Relaxed crystal structures

Li4Fe2Cr3V3O16 (Cm), relaxed in r2SCAN+U:
{"group": "Cm", "cell": {"a": 9.94, "b": 5.857, "c": 9.487, "beta": 90.08}, "sites": [["Li", "2a", 0, 0, 0], ["Li", "2a", 0.0131, 0, 0.4997], ["Li", "2a", 0.34, 0, 0.9004], ["Li", "2a", 0.6581, 0, 0.4], ["Fe", "2a", 0.3503, 0, 0.506], ["Fe", "2a", 0.6633, 0, 1.0062], ["Cr", "2a", 0.839, 0, 0.7121], ["Cr", "4b", 0.413, 0.2469, 0.2144], ["V", "2a", 0.1734, 0, 0.2309], ["V", "4b", 0.0996, 0.2532, 0.724], ["O", "2a", 0.0091, 0, 0.8137], ["O", "2a", 0.0022, 0, 0.3122], ["O", "2a", 0.1747, 0, 0.6075], ["O", "2a", 0.3198, 0, 0.1083], ["O", "2a", 0.4744, 0, 0.3404], ["O", "2a", 0.5239, 0, 0.8403], ["O", "2a", 0.6675, 0, 0.6056], ["O", "2a", 0.8361, 0, 0.1019], ["O", "4b", 0.0813, 0.2394, 0.1066], ["O", "4b", 0.2446, 0.273, 0.8372], ["O", "4b", 0.2459, 0.2196, 0.3362], ["O", "4b", 0.4322, 0.2581, 0.605]]}

Cs4Fe2Ga3Cr3O16 (P-4), relaxed in r2SCAN+U:
{"group": "P-4", "cell": {"a": 5.769, "c": 16.336}, "sites": [["Cs", "2g", 0, 0.5, 0.371], ["Cs", "2g", 0, 0.5, 0.8686], ["Cr", "1a", 0, 0, 0], ["Ga", "2g", 0, 0.5, 0.126], ["Fe", "2f", 0.5, 0.5, 0.2512], ["Cr", "2g", 0, 0.5, 0.6211], ["Ga", "1b", 0, 0, 0.5], ["O", "4h", 0.0593, 0.2406, 0.0595], ["O", "4h", 0.2481, 0.5652, 0.1878], ["O", "4h", 0.4394, 0.2379, 0.3179], ["O", "4h", 0.2579, 0.9313, 0.4397]]}

Pb4Bi3Fe2Cr3O16 (P3m1), relaxed in r2SCAN+U:
{"group": "P3m1", "cell": {"a": 7.587, "c": 8.353}, "sites": [["Pb", "1a", 0, 0, 0.01], ["Pb", "3d", 0.8247, 0.1753, 0.3197], ["Bi", "3d", 0.176, 0.824, 0.6914], ["Cr", "3d", 0.5027, 0.4973, 0.0024], ["Fe", "1b", "1/3", "2/3", 0.3072], ["Fe", "1c", "2/3", "1/3", 0.6985], ["O", "3d", 0.2058, 0.7942, 0.94], ["O", "3d", 0.795, 0.205, 0.0499], ["O", "3d", 0.4678, 0.5322, 0.2317], ["O", "3d", 0.5253, 0.4747, 0.7606], ["O", "1b", "1/3", "2/3", 0.5417], ["O", "1c", "2/3", "1/3", 0.4845], ["O", "1a", 0, 0, 0.2798], ["O", "1a", 0, 0, 0.6995]]}

Pb4Bi3Fe2Cr3O16 (C2), relaxed in r2SCAN+U:
{"group": "C2", "cell": {"a": 12.976, "b": 7.63, "c": 8.433, "beta": 90.04}, "sites": [["Bi", "2a", 0, 0.95, 0], ["Bi", "4c", 0.0915, 0.2674, 0.2985], ["Pb", "4c", 0.8292, 0.0049, 0.3182], ["Pb", "4c", 0.0904, 0.7356, 0.3325], ["Cr", "2a", 0, 0.5002, 0], ["Cr", "4c", 0.251, 0.248, -0.0025], ["Fe", "4c", 0.3314, -0.0043, 0.3035], ["O", "4c", 0.3302, 0.999, 0.523], ["O", "4c", 0.8012, -0.004, 0.0523], ["O", "4c", 0.1046, 0.3131, 0.0519], ["O", "4c", 0.0987, 0.6969, 0.0526], ["O", "4c", 0.4703, -0.0089, 0.232], ["O", "4c", 0.2606, 0.1991, 0.2303], ["O", "4c", 0.2628, 0.7884, 0.2359], ["O", "4c", 0.0142, 0.0217, 0.2626]]}

Pb4Bi3Fe2Cr3O16 (Cm), relaxed in r2SCAN+U:
{"group": "Cm", "cell": {"a": 13.214, "b": 7.565, "c": 8.318, "beta": 88.28}, "sites": [["Pb", "2a", 0.975, 0, 0.99], ["Pb", "2a", 0.8216, 0, 0.2913], ["Bi", "4b", 0.0854, 0.2716, 0.279], ["Bi", "2a", 0.1704, 0, 0.6744], ["Pb", "4b", 0.9107, 0.26, 0.6499], ["Cr", "2a", 0.4843, 0, -0.0312], ["Cr", "4b", 0.2414, 0.2526, -0.0294], ["Fe", "2a", 0.3134, 0, 0.2821], ["Fe", "2a", 0.661, 0, 0.6684], ["O", "2a", 0.3203, 0, 0.5048], ["O", "2a", 0.6753, 0, 0.4399], ["O", "2a", 0.7821, 0, 0.0215], ["O", "4b", 0.0911, 0.3061, 0.0244], ["O", "2a", 0.2016, 0, 0.9236], ["O", "4b", 0.8882, 0.3016, 0.9156], ["O", "2a", 0.4445, 0, 0.1955], ["O", "4b", 0.248, 0.2161, 0.2133], ["O", "2a", 0.5226, 0, 0.7301], ["O", "4b", 0.7241, 0.2098, 0.737], ["O", "2a", 0.0745, 0, 0.333], ["O", "2a", 0.0036, 0, 0.735]]}

Cs4Li3Fe2Cr3O16 (P3), relaxed in r2SCAN+U:
{"group": "P3", "cell": {"a": 5.601, "c": 18.594}, "sites": [["Cs", "1a", 0, 0, 0.1245], ["Cs", "1a", 0, 0, 0.3732], ["Cs", "1a", 0, 0, 0.6235], ["Cs", "1a", 0, 0, 0.8772], ["Fe", "1b", "1/3", "2/3", 0.022], ["Fe", "1c", "2/3", "1/3", 0.9703], ["Li", "1b", "1/3", "2/3", 0.2152], ["Li", "1c", "2/3", "1/3", 0.4656], ["Li", "1b", "1/3", "2/3", 0.7151], ["Cr", "1c", "2/3", "1/3", 0.274], ["Cr", "1b", "1/3", "2/3", 0.5236], ["Cr", "1c", "2/3", "1/3", 0.7728], ["O", "1b", "1/3", "2/3", 0.112], ["O", "1c", "2/3", "1/3", 0.3627], ["O", "1b", "1/3", "2/3", 0.6123], ["O", "1c", "2/3", "1/3", 0.8626], ["O", "3d", 0.6189, 0.6245, -0.0078], ["O", "3d", 0.6182, 0.5835, 0.2461], ["O", "3d", 0.5855, 0.6213, 0.4957], ["O", "3d", 0.6161, 0.5805, 0.7446]]}

Pb4Bi3Fe2Cr3O16 (Cm), relaxed in r2SCAN+U:
{"group": "Cm", "cell": {"a": 13.196, "b": 7.544, "c": 8.452, "beta": 87.5}, "sites": [["Bi", "2a", 0.968, 0, 0.995], ["Pb", "2a", 0.8276, 0, 0.3282], ["Bi", "4b", 0.0954, 0.2659, 0.2987], ["Pb", "2a", 0.1761, 0, 0.6905], ["Pb", "4b", 0.9202, 0.2724, 0.673], ["Cr", "2a", 0.5037, 0, -0.0029], ["Cr", "4b", 0.2553, 0.2457, -0.0064], ["Fe", "2a", 0.3286, 0, 0.3009], ["Fe", "2a", 0.6789, 0, 0.6979], ["O", "2a", 0.3183, 0, 0.5168], ["O", "2a", 0.683, 0, 0.4735], ["O", "2a", 0.8006, 0, 0.0474], ["O", "4b", 0.1057, 0.3076, 0.0508], ["O", "2a", 0.2169, 0, 0.9451], ["O", "4b", 0.9053, 0.2974, 0.948], ["O", "2a", 0.4659, 0, 0.228], ["O", "4b", 0.2597, 0.2103, 0.2327], ["O", "2a", 0.5422, 0, 0.7703], ["O", "4b", 0.7467, 0.2066, 0.7647], ["O", "2a", 0.0439, 0, 0.2905], ["O", "2a", 0.9761, 0, 0.7491]]}

Hg4Fe2In3Cr3O16 (R-3m), relaxed in r2SCAN+U:
{"group": "R-3m", "cell": {"a": 6.354, "c": 30.691}, "sites": [["Cr", "9e", 0.5, 0, 0], ["In", "9d", 0.5, 0, 0.5], ["Fe", "6c", 0, 0, 0.2531], ["Hg", "6c", 0, 0, 0.0571], ["Hg", "6c", 0, 0, 0.4352], ["O", "6c", 0, 0, 0.1305], ["O", "6c", 0, 0, 0.3632], ["O", "18h", 0.8062, 0.1938, 0.036], ["O", "18h", 0.8086, 0.1914, 0.5433]]}

Pb4Fe2Cr3Sb3O16 (Cm), relaxed in r2SCAN+U:
{"group": "Cm", "cell": {"a": 13.241, "b": 7.471, "c": 8.493, "beta": 86.32}, "sites": [["Sb", "2a", 0.958, 0, 0.988], ["Pb", "2a", 0.8368, 0, 0.3249], ["Sb", "4b", 0.1074, 0.2599, 0.2795], ["Pb", "2a", 0.1821, 0, 0.6882], ["Pb", "4b", 0.9299, 0.273, 0.664], ["Cr", "2a", 0.5068, 0, 0.994], ["Cr", "4b", 0.2615, 0.2451, 0.9848], ["Fe", "2a", 0.3291, 0, 0.2985], ["Fe", "2a", 0.6869, 0, 0.6933], ["O", "2a", 0.3246, 0, 0.5153], ["O", "2a", 0.7, 0, 0.4732], ["O", "2a", 0.8049, 0, 0.0309], ["O", "4b", 0.1118, 0.308, 0.0501], ["O", "2a", 0.227, 0, 0.9393], ["O", "4b", 0.9117, 0.2907, 0.9418], ["O", "2a", 0.4589, 0, 0.2112], ["O", "4b", 0.2611, 0.2179, 0.229], ["O", "2a", 0.5484, 0, 0.7646], ["O", "4b", 0.7542, 0.2085, 0.7596], ["O", "2a", 0.084, 0, 0.294], ["O", "2a", 0.9771, 0, 0.7614]]}

Li4Ag3Fe2Cr3O16 (R3m), relaxed in r2SCAN+U:
{"group": "R3m", "cell": {"a": 5.904, "c": 30.68}, "sites": [["Li", "9b", 0.5034, 0.4966, 0], ["Li", "3a", 0, 0, 0.2559], ["Ag", "9b", 0.5011, 0.4989, 0.5004], ["Fe", "3a", 0, 0, 0.0571], ["Fe", "3a", 0, 0, 0.7377], ["Cr", "3a", 0, 0, 0.4293], ["Cr", "3a", 0, 0, 0.5697], ["Cr", "3a", 0, 0, 0.9434], ["O", "3a", 0, 0, 0.115], ["O", "3a", 0, 0, 0.3766], ["O", "3a", 0, 0, 0.6229], ["O", "3a", 0, 0, 0.8894], ["O", "9b", 0.8262, 0.1738, 0.0401], ["O", "9b", 0.1543, 0.8457, 0.4475], ["O", "9b", 0.8473, 0.1527, 0.5514], ["O", "9b", 0.1532, 0.8468, 0.9604]]}

Li4Ag3Fe2Cr3O16 (Cm), relaxed in r2SCAN+U:
{"group": "Cm", "cell": {"a": 10.277, "b": 5.791, "c": 11.114, "beta": 110.36}, "sites": [["Li", "2a", 0, 0, 0], ["Li", "2a", 0.2379, 0, 0.2361], ["Li", "4b", 0.0048, 0.2346, 0.2311], ["Ag", "2a", 0.7451, 0, 0.7328], ["Ag", "4b", 0.4939, 0.2535, 0.7344], ["Fe", "2a", 0.1852, 0, 0.5108], ["Fe", "2a", 0.5032, 0, 0.4798], ["Cr", "2a", 0.311, 0, 0.9377], ["Cr", "2a", 0.688, 0, 0.0636], ["Cr", "2a", 0.8139, 0, 0.3966], ["O", "2a", 0.1206, 0, 0.34], ["O", "2a", 0.139, 0, 0.8865], ["O", "2a", 0.3722, 0, 0.0934], ["O", "2a", 0.3799, 0, 0.5738], ["O", "2a", 0.6292, 0, 0.9069], ["O", "2a", 0.6416, 0, 0.351], ["O", "2a", 0.8594, 0, 0.1133], ["O", "2a", 0.8716, 0, 0.5497], ["O", "4b", 0.1289, 0.2632, 0.58], ["O", "4b", 0.1301, 0.2651, 0.1134], ["O", "4b", 0.3641, 0.2359, 0.8809], ["O", "4b", 0.3771, 0.257, 0.3522]]}

Li3Ag4Fe2Cr3O16 (Cm), relaxed in r2SCAN+U:
{"group": "Cm", "cell": {"a": 10.724, "b": 5.802, "c": 11.358, "beta": 111.64}, "sites": [["Ag", "2a", 0, 0, 0], ["Li", "2a", 0.2344, 0, 0.252], ["Li", "4b", 0.006, 0.2326, 0.2397], ["Ag", "2a", 0.7385, 0, 0.7194], ["Ag", "4b", 0.4985, 0.2483, 0.7386], ["Fe", "2a", 0.177, 0, 0.5144], ["Fe", "2a", 0.4833, 0, 0.4906], ["Cr", "2a", 0.3095, 0, 0.9218], ["Cr", "2a", 0.6967, 0, 0.0739], ["Cr", "2a", 0.8166, 0, 0.4028], ["O", "2a", 0.118, 0, 0.3451], ["O", "2a", 0.1442, 0, 0.8771], ["O", "2a", 0.3804, 0, 0.075], ["O", "2a", 0.3676, 0, 0.5815], ["O", "2a", 0.6331, 0, 0.9182], ["O", "2a", 0.6534, 0, 0.3491], ["O", "2a", 0.8629, 0, 0.125], ["O", "2a", 0.8674, 0, 0.5545], ["O", "4b", 0.1167, 0.2652, 0.577], ["O", "4b", 0.145, 0.2675, 0.1268], ["O", "4b", 0.3534, 0.235, 0.8599], ["O", "4b", 0.3776, 0.2531, 0.3617]]}

Na3Ag4Fe2Cr3O16 (Cm), relaxed in r2SCAN+U:
{"group": "Cm", "cell": {"a": 10.838, "b": 5.945, "c": 11.56, "beta": 110.31}, "sites": [["Na", "2a", 0, 0, 0], ["Ag", "2a", 0.2596, 0, 0.2516], ["Na", "4b", 0.0133, 0.2524, 0.2471], ["Ag", "2a", 0.7507, 0, 0.74], ["Ag", "4b", 0.5061, 0.2513, 0.7521], ["Fe", "2a", 0.1946, 0, 0.5427], ["Fe", "2a", 0.503, 0, 0.5189], ["Cr", "2a", 0.3128, 0, 0.9318], ["Cr", "2a", 0.6963, 0, 0.0694], ["Cr", "2a", 0.8413, 0, 0.4303], ["O", "2a", 0.1453, 0, 0.3798], ["O", "2a", 0.1495, 0, 0.8842], ["O", "2a", 0.3731, 0, 0.0823], ["O", "2a", 0.3829, 0, 0.6039], ["O", "2a", 0.6416, 0, 0.9184], ["O", "2a", 0.6823, 0, 0.3666], ["O", "2a", 0.8587, 0, 0.1226], ["O", "2a", 0.8789, 0, 0.5776], ["O", "4b", 0.1321, 0.2662, 0.597], ["O", "4b", 0.1402, 0.2738, 0.1182], ["O", "4b", 0.362, 0.2275, 0.8753], ["O", "4b", 0.4038, 0.259, 0.3919]]}

Li3Ag4Fe2Cr3O16 (Cm), relaxed in r2SCAN+U:
{"group": "Cm", "cell": {"a": 10.612, "b": 5.85, "c": 11.174, "beta": 110.92}, "sites": [["Li", "2a", 0, 0, 0], ["Ag", "2a", 0.2578, 0, 0.2492], ["Ag", "4b", 0.0091, 0.2545, 0.2492], ["Ag", "2a", 0.7611, 0, 0.7503], ["Li", "4b", 0.5138, 0.2425, 0.752], ["Fe", "2a", 0.2002, 0, 0.5668], ["Fe", "2a", 0.5016, 0, 0.533], ["Cr", "2a", 0.3219, 0, 0.9239], ["Cr", "2a", 0.6853, 0, 0.043], ["Cr", "2a", 0.8408, 0, 0.4607], ["O", "2a", 0.1392, 0, 0.3929], ["O", "2a", 0.1567, 0, 0.8657], ["O", "2a", 0.3751, 0, 0.081], ["O", "2a", 0.3919, 0, 0.6316], ["O", "2a", 0.6229, 0, 0.8857], ["O", "2a", 0.676, 0, 0.4075], ["O", "2a", 0.8524, 0, 0.0921], ["O", "2a", 0.899, 0, 0.6165], ["O", "4b", 0.1284, 0.2621, 0.6235], ["O", "4b", 0.1328, 0.2684, 0.0966], ["O", "4b", 0.3818, 0.2339, 0.8755], ["O", "4b", 0.3947, 0.2612, 0.4082]]}
